Relaxed structures: Fm-3m LiI(110) on P3221 SiO2(01-11)

4 cells of LiI(110) on 3 of SiO2(01-11), with [1-12] along [1-213]; the film is strained by +0.0% and −0.8% in the plane and +0.4% along its normal. The learned potential PET-MAD placed the film on the substrate, for up to three pairs of terminations. DFT then relaxed up to 6 Å on each side of the interface, with the rest of the substrate held and the rest of the film rigid, and the same atoms of each slab alone.

The interface (36 I, 36 Li, 108 O and 54 Si atoms), relaxed in r2SCAN+rVV10:
234
Lattice="-2.437 6.8404 0 -12.185 -6.8404 0 0 0 51.2" pbc="T T F"
O -13.514 -1.362 6.669
O -8.64 -1.362 6.669
O -3.766 -1.362 6.669
O -10.377 -3.368 7.468
O -7.94 3.472 7.468
O -3.065 3.472 7.468
Si -9.454 -2.025 7.783
Si -4.58 -2.025 7.783
Si -2.143 4.815 7.783
O -12.298 -5.225 7.933
O -9.861 1.616 7.933
O -4.987 1.616 7.933
Si -10.875 -4.575 8.353
Si -8.438 2.265 8.353
Si -3.564 2.265 8.353
O -12.319 0.99 8.482
O -7.445 0.99 8.482
O -2.571 0.99 8.482
O -10.539 -0.976 8.572
O -5.665 -0.976 8.572
Si -10.815 0.562 8.638
Si -5.941 0.562 8.638
Si -1.067 0.562 8.638
O -3.228 5.864 8.572
O -13.479 -2.534 9.141
O -8.605 -2.534 9.141
O -6.168 4.306 9.141
O -11.085 -4.132 9.914
O -8.648 2.708 9.914
O -3.774 2.708 9.914
O -10.47 0.84 10.584
O -5.596 0.84 10.584
O -0.722 0.84 10.584
Si -13.465 -2.137 10.672
Si -8.591 -2.137 10.672
Si -6.154 4.703 10.672
O -12.473 -0.868 10.956
O -7.599 -0.867 10.956
O -2.725 -0.868 10.956
Si -12.012 -4.604 11.106
Si -9.575 2.236 11.106
Si -4.701 2.236 11.106
O -10.006 -1.704 11.307
O -5.132 -1.704 11.307
O -2.695 5.136 11.307
O -13.042 -3.454 11.535
O -8.168 -3.454 11.535
Si -11.025 -0.511 11.526
Si -6.151 -0.511 11.526
Si -1.277 -0.511 11.526
O -5.731 3.386 11.535
O -11.078 -4.918 12.361
O -8.641 1.922 12.361
O -3.767 1.922 12.361
O -11.078 -0.194 13.102
O -6.204 -0.194 13.102
O -1.33 -0.194 13.102
Si -11.053 -4.657 13.957
Si -8.616 2.183 13.957
Si -3.742 2.183 13.957
O -12.947 -1.725 14.105
O -8.073 -1.725 14.105
O -3.199 -1.725 14.105
O -10.093 -3.396 14.278
O -7.656 3.445 14.278
O -2.782 3.444 14.278
Si -12.012 -0.438 14.393
Si -7.138 -0.438 14.393
Si -2.264 -0.438 14.393
O -12.53 -4.321 14.508
O -10.093 2.519 14.508
O -5.219 2.519 14.508
O -12.947 0.849 14.68
O -8.073 0.849 14.68
O -3.199 0.849 14.68
Si -13.49 -3.06 14.828
Si -8.616 -3.06 14.828
Si -6.179 3.78 14.828
O -11.078 -0.683 15.683
O -6.204 -0.683 15.683
O -1.33 -0.683 15.683
O -13.515 -2.799 16.424
O -8.641 -2.799 16.424
O -6.204 4.042 16.424
Si -11.053 -0.421 17.279
Si -6.179 -0.421 17.279
Si -1.305 -0.421 17.279
O -10.51 -4.33 17.427
O -8.073 2.51 17.427
O -3.199 2.51 17.427
O -10.093 0.84 17.599
O -5.219 0.84 17.599
O -0.345 0.84 17.599
Si -9.575 -3.043 17.714
Si -7.138 3.797 17.714
Si -2.264 3.797 17.714
O -12.53 -0.085 17.829
O -7.656 -0.085 17.829
O -2.782 -0.085 17.829
O -10.51 -1.756 18.001
O -5.636 -1.756 18.001
O -3.199 5.085 18.001
Si -11.053 -5.665 18.15
Si -8.616 1.176 18.15
Si -3.742 1.176 18.15
O -8.641 -3.287 19.005
O -6.204 3.553 19.005
O -1.33 3.553 19.005
O -11.078 -5.403 19.745
O -8.641 1.437 19.745
O -3.767 1.437 19.745
Si -8.606 -3.064 20.617
Si -13.464 -2.89 20.568
O -5.72 -0.15 20.634
O -0.887 0.024 20.649
Si -6.18 3.773 20.605
O -12.414 -1.734 20.86
O -10.383 -0.133 20.86
O -5.22 5.046 20.88
Si -12.018 -5.662 21.006
O -7.665 -1.811 20.985
Si -4.761 1.098 20.986
O -5.222 -2.732 21.129
Si -9.495 1.197 21.084
O -2.742 4.295 21.104
O -10.089 -2.752 21.184
O -8.067 -4.405 21.318
O -5.608 2.438 21.317
Si -3.792 5.504 21.43
O -12.97 -4.268 21.528
Si -6.17 -1.464 21.489
Si -10.966 -1.446 21.573
O -11.012 -5.971 22.184
O -3.892 0.639 22.264
O -8.483 1.053 22.316
O -3.768 5.882 22.973
O -6.068 -1.187 23.062
O -11.054 -1.231 23.164
Si -1.181 2.831 23.385
O -13.224 -2.451 23.516
O -2.648 2.324 23.635
Si -10.845 -5.531 23.741
O -9.767 -4.349 23.826
Si -3.639 1.046 23.804
Si -8.397 1.23 23.929
O -5.431 4.152 24.002
O -12.305 -4.928 24.109
O -7.413 2.481 24.24
O -7.81 -2.67 24.303
Si -12.184 -1.439 24.36
Si -4.413 5.394 24.409
Si -6.834 -1.367 24.509
O -9.866 1.56 24.5
O -7.86 -0.111 24.578
O -12.938 -0.002 24.551
O -4.972 1.554 24.553
Si -8.456 -4.059 24.741
O -3.049 -0.166 24.703
Si -5.948 2.847 24.786
O -3.383 5.017 25.488
O -5.857 -1.446 25.74
O -11.816 -1.986 25.765
Li -4.376 -0.47 26.264
Li -2.104 5.147 26.739
I -9.174 -4.189 27.039
Li -10.927 -1.379 27.201
I -5.952 3.255 27.193
Li -6.382 -1.825 27.523
I -0.635 0.755 27.624
I -8.509 -0.131 27.84
I -4.548 -0.099 29.193
Li -1.798 -0.979 29.41
I -2.405 3.736 29.492
I -11.839 -0.154 29.806
Li -7.154 1.468 29.837
Li -11.719 -5.402 29.948
I -6.863 -3.407 29.913
Li -9.195 -1.626 30.085
Li -13.238 -1.793 31.628
Li -3.302 1.996 31.586
I -10.665 -3.474 31.712
Li -10.648 1.638 31.796
I -5.773 3.338 31.773
Li -5.65 -1.794 31.883
I -1.046 0.109 31.883
I -8.157 -0.015 31.995
Li -11.882 -5.131 33.951
I -7.008 -3.421 33.951
Li -9.444 -1.711 33.951
I -11.882 -0.001 33.951
I -4.571 -0.001 33.951
Li -7.008 1.71 33.951
I -2.134 3.42 33.951
Li -4.571 5.13 33.951
I -10.663 -3.421 36.07
Li -13.1 -1.711 36.07
Li -5.789 -1.711 36.07
I -8.226 -0.001 36.07
I -0.915 -0.001 36.07
Li -10.663 1.71 36.07
Li -3.352 1.709 36.07
I -5.789 3.42 36.07
Li -11.882 -5.131 38.188
I -7.008 -3.421 38.188
Li -9.444 -1.711 38.188
I -11.882 -0.001 38.188
I -4.571 -0.001 38.188
Li -7.008 1.71 38.188
I -2.134 3.42 38.188
Li -4.571 5.13 38.188
Li -13.098 -1.703 40.188
Li -5.787 -1.703 40.188
Li -10.661 1.717 40.188
Li -3.35 1.717 40.188
I -10.663 -3.423 40.276
I -8.226 -0.002 40.276
I -0.915 -0.002 40.276
I -5.789 3.418 40.276
I -6.998 -3.42 42.33
I -11.872 0 42.33
I -4.561 0 42.33
I -2.124 3.42 42.33
Li -11.87 -5.122 42.616
Li -9.433 -1.702 42.616
Li -6.996 1.718 42.616
Li -4.559 5.138 42.616
Li -13.098 -1.703 44.118
Li -5.787 -1.703 44.118
Li -10.661 1.717 44.118
Li -3.35 1.717 44.118
I -10.656 -3.415 44.546
I -8.219 0.006 44.546
I -0.908 0.006 44.546
I -5.782 3.426 44.546

The strained slab of Fm-3m LiI(110) alone (36 I and 36 Li atoms), relaxed in r2SCAN+rVV10:
72
Lattice="-2.437 6.8404 0 -12.185 -6.8404 0 0 0 30.24" pbc="T T F"
I -10.668 -3.435 6.646
I -8.231 -0.015 6.646
I -0.92 -0.015 6.646
I -5.794 3.405 6.646
Li -13.108 -1.72 7.071
Li -5.797 -1.72 7.071
Li -10.671 1.7 7.071
Li -3.36 1.7 7.071
Li -11.889 -5.141 8.583
Li -9.452 -1.721 8.583
Li -7.015 1.7 8.583
Li -4.578 5.12 8.583
I -7.014 -3.433 8.863
I -11.888 -0.013 8.863
I -4.577 -0.013 8.863
I -2.14 3.407 8.863
I -10.671 -3.434 10.909
I -8.234 -0.014 10.909
I -0.923 -0.014 10.909
I -5.797 3.406 10.909
Li -13.107 -1.719 10.992
Li -5.796 -1.719 10.992
Li -10.67 1.701 10.992
Li -3.359 1.701 10.992
Li -11.892 -5.143 13
I -7.018 -3.433 13
Li -9.455 -1.723 13
I -11.892 -0.012 13
I -4.58 -0.012 13
Li -7.018 1.698 13
I -2.144 3.408 13
Li -4.58 5.118 13
I -10.673 -3.433 15.118
Li -13.11 -1.723 15.118
Li -5.799 -1.723 15.118
I -8.236 -0.013 15.118
I -0.925 -0.013 15.118
Li -10.673 1.698 15.118
Li -3.362 1.698 15.118
I -5.799 3.408 15.118
Li -11.892 -5.143 17.237
I -7.018 -3.433 17.237
Li -9.455 -1.723 17.237
I -11.892 -0.012 17.237
I -4.58 -0.012 17.237
Li -7.018 1.698 17.237
I -2.144 3.408 17.237
Li -4.58 5.118 17.237
Li -13.108 -1.715 19.237
Li -5.797 -1.715 19.237
Li -10.671 1.705 19.237
Li -3.36 1.705 19.237
I -10.673 -3.434 19.325
I -8.236 -0.014 19.325
I -0.925 -0.014 19.325
I -5.799 3.406 19.325
I -7.008 -3.432 21.379
I -11.882 -0.012 21.379
I -4.571 -0.012 21.379
I -2.134 3.408 21.379
Li -11.88 -5.134 21.664
Li -9.443 -1.714 21.664
Li -7.006 1.706 21.664
Li -4.569 5.127 21.664
Li -13.108 -1.715 23.167
Li -5.797 -1.715 23.167
Li -10.671 1.705 23.167
Li -3.36 1.705 23.167
I -10.666 -3.426 23.594
I -8.229 -0.006 23.594
I -0.918 -0.006 23.594
I -5.792 3.414 23.594
